Relaxed structures from a DFT study of CF3C(O)2CHC(O)O adsorbed on Cu(111)

They can include metastable forms and reference structures, such as a clean host or a free molecule. Learned potentials proposed many of the starting structures, and made any amorphous part.

A slab (C4Cu100F3HO4), relaxed in rev-vdW-DF2 with the first 50 atoms held:
112
Lattice="12.7551 0 0 -6.3776 11.0463 0 0 0 22.5" pbc="T T F"
Cu 1.275 0.736 6
Cu 3.826 0.736 6
Cu 6.378 0.736 6
Cu 8.929 0.736 6
Cu 11.48 0.736 6
Cu 0 2.946 6
Cu 2.551 2.946 6
Cu 5.102 2.946 6
Cu 7.653 2.946 6
Cu 10.204 2.946 6
Cu -1.276 5.155 6
Cu 1.275 5.155 6
Cu 3.826 5.155 6
Cu 6.378 5.155 6
Cu 8.929 5.155 6
Cu -2.551 7.364 6
Cu 0 7.364 6
Cu 2.551 7.364 6
Cu 5.102 7.364 6
Cu 7.653 7.364 6
Cu -3.827 9.573 6
Cu -1.276 9.573 6
Cu 1.275 9.573 6
Cu 3.826 9.573 6
Cu 6.378 9.573 6
Cu 0 0 8.083
Cu 2.551 0 8.083
Cu 5.102 0 8.083
Cu 7.653 0 8.083
Cu 10.204 0 8.083
Cu -1.276 2.209 8.083
Cu 1.276 2.209 8.083
Cu 3.826 2.209 8.083
Cu 6.378 2.209 8.083
Cu 8.929 2.209 8.083
Cu -2.551 4.418 8.083
Cu 0 4.418 8.083
Cu 2.551 4.418 8.083
Cu 5.102 4.418 8.083
Cu 7.653 4.418 8.083
Cu -3.827 6.628 8.083
Cu -1.276 6.628 8.083
Cu 1.275 6.628 8.083
Cu 3.826 6.628 8.083
Cu 6.378 6.628 8.083
Cu -5.102 8.837 8.083
Cu -2.551 8.837 8.083
Cu 0 8.837 8.083
Cu 2.551 8.837 8.083
Cu 5.102 8.837 8.083
Cu -0.005 1.47 10.149
Cu 2.53 1.504 10.13
Cu 10.193 1.475 10.143
Cu -1.285 3.683 10.136
Cu 8.927 3.681 10.133
Cu -2.552 5.896 10.142
Cu -0.006 5.883 10.13
Cu 7.661 5.893 10.135
Cu 1.275 8.101 10.144
Cu 3.831 8.101 10.149
Cu 6.382 8.102 10.142
Cu 2.548 10.313 10.148
Cu 5.103 10.311 10.144
Cu 5.094 1.478 10.186
Cu 7.616 1.457 10.191
Cu 1.28 3.68 10.165
Cu 3.827 3.665 10.208
Cu 6.372 3.682 10.152
Cu 2.554 5.885 10.153
Cu 5.1 5.887 10.154
Cu -3.817 8.117 10.172
Cu -1.275 8.106 10.156
Cu -5.072 10.301 10.179
Cu -2.543 10.309 10.161
Cu -0.011 10.313 10.186
Cu 3.685 0.776 12.116
Cu 1.204 0.741 12.206
Cu 8.942 0.73 12.207
Cu 11.46 0.732 12.211
Cu 10.203 2.943 12.209
Cu -0.061 2.951 12.201
Cu 5.23 3.032 12.242
Cu 7.719 2.957 12.192
Cu -1.281 5.142 12.207
Cu 1.249 5.19 12.198
Cu 3.835 5.195 12.222
Cu 6.413 5.205 12.196
Cu 8.935 5.153 12.204
Cu -2.54 7.3 12.209
Cu 0.034 7.317 12.187
Cu 2.57 7.362 12.217
Cu 5.109 7.376 12.212
Cu 7.649 7.361 12.194
Cu -1.208 9.456 12.238
Cu 1.335 9.537 12.198
Cu 3.839 9.572 12.213
Cu 6.362 9.566 12.202
Cu 6.388 0.761 12.325
Cu 2.437 3.031 12.278
Cu -3.862 9.558 12.316
O -2.609 9.445 13.843
O -0.69 10.706 13.791
C 3.501 0.75 14.168
C 3.888 2.168 14.218
O 5.122 2.54 14.153
O 2.92 3.04 14.188
C -1.967 10.597 14.386
H 2.496 0.579 14.573
C -1.734 10.303 15.897
F -0.976 9.202 16.077
F 5.263 0.296 16.498
F -2.915 10.102 16.531

A slab (C4Cu100F3HO4), relaxed in rev-vdW-DF2 with the first 50 atoms held:
112
Lattice="12.7551 0 0 -6.3776 11.0463 0 0 0 22.5" pbc="T T F"
Cu 1.275 0.736 6
Cu 3.826 0.736 6
Cu 6.378 0.736 6
Cu 8.929 0.736 6
Cu 11.48 0.736 6
Cu 0 2.946 6
Cu 2.551 2.946 6
Cu 5.102 2.946 6
Cu 7.653 2.946 6
Cu 10.204 2.946 6
Cu -1.276 5.155 6
Cu 1.275 5.155 6
Cu 3.826 5.155 6
Cu 6.378 5.155 6
Cu 8.929 5.155 6
Cu -2.551 7.364 6
Cu 0 7.364 6
Cu 2.551 7.364 6
Cu 5.102 7.364 6
Cu 7.653 7.364 6
Cu -3.827 9.573 6
Cu -1.276 9.573 6
Cu 1.275 9.573 6
Cu 3.826 9.573 6
Cu 6.378 9.573 6
Cu 0 0 8.083
Cu 2.551 0 8.083
Cu 5.102 0 8.083
Cu 7.653 0 8.083
Cu 10.204 0 8.083
Cu -1.276 2.209 8.083
Cu 1.276 2.209 8.083
Cu 3.826 2.209 8.083
Cu 6.378 2.209 8.083
Cu 8.929 2.209 8.083
Cu -2.551 4.418 8.083
Cu 0 4.418 8.083
Cu 2.551 4.418 8.083
Cu 5.102 4.418 8.083
Cu 7.653 4.418 8.083
Cu -3.827 6.628 8.083
Cu -1.276 6.628 8.083
Cu 1.275 6.628 8.083
Cu 3.826 6.628 8.083
Cu 6.378 6.628 8.083
Cu -5.102 8.837 8.083
Cu -2.551 8.837 8.083
Cu 0 8.837 8.083
Cu 2.551 8.837 8.083
Cu 5.102 8.837 8.083
Cu -0.015 1.484 10.13
Cu 2.558 1.497 10.141
Cu 7.643 1.47 10.148
Cu 6.365 3.671 10.14
Cu 8.926 3.676 10.139
Cu -2.556 5.891 10.142
Cu -0.005 5.906 10.143
Cu 2.556 5.906 10.137
Cu 5.101 5.889 10.132
Cu 7.65 5.871 10.134
Cu -3.825 8.094 10.15
Cu -1.28 8.116 10.15
Cu 6.374 8.081 10.137
Cu -5.116 10.259 10.092
Cu -0.001 10.32 10.148
Cu 5.066 1.466 10.198
Cu 10.214 1.468 10.17
Cu -1.253 3.682 10.177
Cu 1.274 3.689 10.172
Cu 3.804 3.681 10.177
Cu 1.277 8.117 10.151
Cu 3.833 8.138 10.188
Cu -2.57 10.34 10.187
Cu 2.578 10.314 10.187
Cu 5.116 10.322 10.235
Cu 1.236 0.622 11.987
Cu 6.345 0.752 12.226
Cu 8.887 0.786 12.205
Cu 5.111 2.97 12.22
Cu 7.64 2.961 12.213
Cu 10.176 3.013 12.201
Cu 6.375 5.141 12.204
Cu 8.933 5.148 12.213
Cu -1.282 5.206 12.204
Cu 3.833 5.197 12.197
Cu 1.271 5.262 12.176
Cu 5.095 7.316 12.199
Cu 7.691 7.273 12.193
Cu -2.534 7.359 12.217
Cu -0.007 7.408 12.215
Cu 2.544 7.396 12.21
Cu 6.449 9.386 12.193
Cu -3.79 9.493 12.211
Cu -1.276 9.595 12.214
Cu 1.253 9.599 12.208
Cu 11.503 0.897 12.286
Cu -0.007 3.05 12.3
Cu 2.595 3.051 12.277
Cu 3.792 0.794 12.381
Cu 3.806 9.564 12.35
O 2.167 0.609 13.706
O 1.357 2.805 13.8
O 4.362 10.62 13.997
O 6.439 9.714 14.15
C -0.205 1.067 14.211
C 5.674 10.735 14.183
C 1.276 1.499 14.339
H -0.88 1.777 14.702
C 1.717 1.603 15.829
F 2.991 2.043 15.93
F 1.64 0.402 16.442
F 0.925 2.465 16.511

A slab (C4Cu100F3HO4), relaxed in rev-vdW-DF2 with the first 50 atoms held:
112
Lattice="12.7551 0 0 -6.3776 11.0463 0 0 0 22.5" pbc="T T F"
Cu 1.275 0.736 6
Cu 3.826 0.736 6
Cu 6.378 0.736 6
Cu 8.929 0.736 6
Cu 11.48 0.736 6
Cu 0 2.946 6
Cu 2.551 2.946 6
Cu 5.102 2.946 6
Cu 7.653 2.946 6
Cu 10.204 2.946 6
Cu -1.276 5.155 6
Cu 1.275 5.155 6
Cu 3.826 5.155 6
Cu 6.378 5.155 6
Cu 8.929 5.155 6
Cu -2.551 7.364 6
Cu 0 7.364 6
Cu 2.551 7.364 6
Cu 5.102 7.364 6
Cu 7.653 7.364 6
Cu -3.827 9.573 6
Cu -1.276 9.573 6
Cu 1.275 9.573 6
Cu 3.826 9.573 6
Cu 6.378 9.573 6
Cu 0 0 8.083
Cu 2.551 0 8.083
Cu 5.102 0 8.083
Cu 7.653 0 8.083
Cu 10.204 0 8.083
Cu -1.276 2.209 8.083
Cu 1.276 2.209 8.083
Cu 3.826 2.209 8.083
Cu 6.378 2.209 8.083
Cu 8.929 2.209 8.083
Cu -2.551 4.418 8.083
Cu 0 4.418 8.083
Cu 2.551 4.418 8.083
Cu 5.102 4.418 8.083
Cu 7.653 4.418 8.083
Cu -3.827 6.628 8.083
Cu -1.276 6.628 8.083
Cu 1.275 6.628 8.083
Cu 3.826 6.628 8.083
Cu 6.378 6.628 8.083
Cu -5.102 8.837 8.083
Cu -2.551 8.837 8.083
Cu 0 8.837 8.083
Cu 2.551 8.837 8.083
Cu 5.102 8.837 8.083
Cu -0.014 1.496 10.14
Cu 6.377 3.669 10.138
Cu -2.559 5.903 10.14
Cu -0.001 5.911 10.133
Cu 2.56 5.898 10.133
Cu 5.106 5.876 10.131
Cu 7.65 5.879 10.137
Cu -3.828 8.104 10.146
Cu -1.28 8.123 10.15
Cu 1.28 8.121 10.149
Cu 3.828 8.097 10.146
Cu 6.38 8.072 10.126
Cu -5.098 10.302 10.12
Cu 5.101 10.274 10.083
Cu 2.53 1.478 10.216
Cu 5.069 1.464 10.201
Cu 7.674 1.466 10.199
Cu 10.192 1.489 10.161
Cu -1.272 3.691 10.179
Cu 1.263 3.683 10.182
Cu 3.808 3.674 10.166
Cu 8.948 3.675 10.18
Cu -2.562 10.343 10.19
Cu 0 10.323 10.152
Cu 2.565 10.339 10.193
Cu 1.13 0.609 12.149
Cu 11.467 0.575 12.059
Cu 6.381 0.754 12.233
Cu 5.119 2.973 12.211
Cu 7.64 2.975 12.22
Cu 3.845 5.21 12.195
Cu 6.379 5.158 12.208
Cu 8.917 5.196 12.205
Cu -1.279 5.28 12.177
Cu 1.277 5.277 12.168
Cu 5.103 7.336 12.205
Cu 7.654 7.34 12.21
Cu -2.554 7.398 12.217
Cu -0.001 7.432 12.214
Cu 2.545 7.389 12.213
Cu -3.829 9.527 12.205
Cu 3.812 9.495 12.214
Cu 6.368 9.452 12.156
Cu -1.272 9.603 12.214
Cu 1.271 9.606 12.217
Cu 10.161 3.033 12.282
Cu 0.024 3.096 12.268
Cu 2.601 3.075 12.256
Cu 3.799 0.767 12.391
Cu 8.945 0.781 12.391
O -1.28 2.745 13.736
O 10.537 0.604 13.822
O 1.596 2.707 13.95
O 2.528 0.638 14.056
C 0.156 0.775 14.131
C 1.474 1.419 14.111
C 11.538 1.476 14.33
H -6.211 10.815 14.562
C 11.237 1.683 15.847
F 10.025 2.246 16.03
F -0.591 2.481 16.419
F 11.249 0.499 16.506

A slab (C4Cu100F3HO4), relaxed in rev-vdW-DF2 with the first 50 atoms held:
112
Lattice="12.7551 0 0 -6.3776 11.0463 0 0 0 22.5" pbc="T T F"
Cu 1.275 0.736 6
Cu 3.826 0.736 6
Cu 6.378 0.736 6
Cu 8.929 0.736 6
Cu 11.48 0.736 6
Cu 0 2.946 6
Cu 2.551 2.946 6
Cu 5.102 2.946 6
Cu 7.653 2.946 6
Cu 10.204 2.946 6
Cu -1.276 5.155 6
Cu 1.275 5.155 6
Cu 3.826 5.155 6
Cu 6.378 5.155 6
Cu 8.929 5.155 6
Cu -2.551 7.364 6
Cu 0 7.364 6
Cu 2.551 7.364 6
Cu 5.102 7.364 6
Cu 7.653 7.364 6
Cu -3.827 9.573 6
Cu -1.276 9.573 6
Cu 1.275 9.573 6
Cu 3.826 9.573 6
Cu 6.378 9.573 6
Cu 0 0 8.083
Cu 2.551 0 8.083
Cu 5.102 0 8.083
Cu 7.653 0 8.083
Cu 10.204 0 8.083
Cu -1.276 2.209 8.083
Cu 1.276 2.209 8.083
Cu 3.826 2.209 8.083
Cu 6.378 2.209 8.083
Cu 8.929 2.209 8.083
Cu -2.551 4.418 8.083
Cu 0 4.418 8.083
Cu 2.551 4.418 8.083
Cu 5.102 4.418 8.083
Cu 7.653 4.418 8.083
Cu -3.827 6.628 8.083
Cu -1.276 6.628 8.083
Cu 1.275 6.628 8.083
Cu 3.826 6.628 8.083
Cu 6.378 6.628 8.083
Cu -5.102 8.837 8.083
Cu -2.551 8.837 8.083
Cu 0 8.837 8.083
Cu 2.551 8.837 8.083
Cu 5.102 8.837 8.083
Cu 0.015 1.486 10.137
Cu 2.567 1.486 10.134
Cu 5.105 1.478 10.139
Cu 1.277 3.684 10.132
Cu 3.829 3.698 10.14
Cu 6.374 3.692 10.148
Cu -0.011 5.879 10.137
Cu 7.643 5.887 10.148
Cu -3.842 8.096 10.15
Cu -1.291 8.097 10.143
Cu 3.808 8.083 10.141
Cu -5.096 10.312 10.15
Cu -2.554 10.314 10.141
Cu 2.534 10.318 10.13
Cu 5.138 10.347 10.092
Cu 7.662 1.466 10.17
Cu 10.2 1.454 10.234
Cu -1.306 3.658 10.188
Cu 8.938 3.657 10.187
Cu -2.565 5.882 10.151
Cu 2.541 5.911 10.177
Cu 5.09 5.926 10.198
Cu 1.268 8.099 10.172
Cu 6.341 8.102 10.187
Cu 0.011 10.291 10.176
Cu 3.904 9.665 11.987
Cu 1.373 0.75 12.193
Cu 3.834 0.736 12.213
Cu 6.305 0.728 12.201
Cu 11.677 0.767 12.193
Cu 5.081 2.949 12.213
Cu 0.037 2.976 12.199
Cu 2.561 2.954 12.204
Cu 7.588 2.957 12.205
Cu -1.308 5.144 12.21
Cu 1.241 5.128 12.197
Cu 3.809 5.135 12.22
Cu 6.347 5.175 12.226
Cu 8.894 5.162 12.208
Cu -2.594 7.348 12.215
Cu -0.096 7.314 12.176
Cu 7.633 7.353 12.214
Cu -3.814 9.561 12.216
Cu -1.324 9.553 12.204
Cu 6.464 9.582 12.21
Cu 8.801 0.637 12.286
Cu 2.481 7.274 12.277
Cu 1.181 9.529 12.298
Cu 10.201 2.968 12.351
Cu 5.034 7.365 12.381
O 4.381 8.866 13.706
O 2.074 8.472 13.798
O 9.568 1.96 13.998
O 11.391 0.614 14.15
C 10.123 0.766 14.184
C 2.802 10.693 14.212
C 3.165 9.193 14.339
H 1.849 10.924 14.701
C 3.293 8.756 15.829
F 3.548 7.433 15.928
F 4.295 9.422 16.442
F 2.15 9.013 16.509
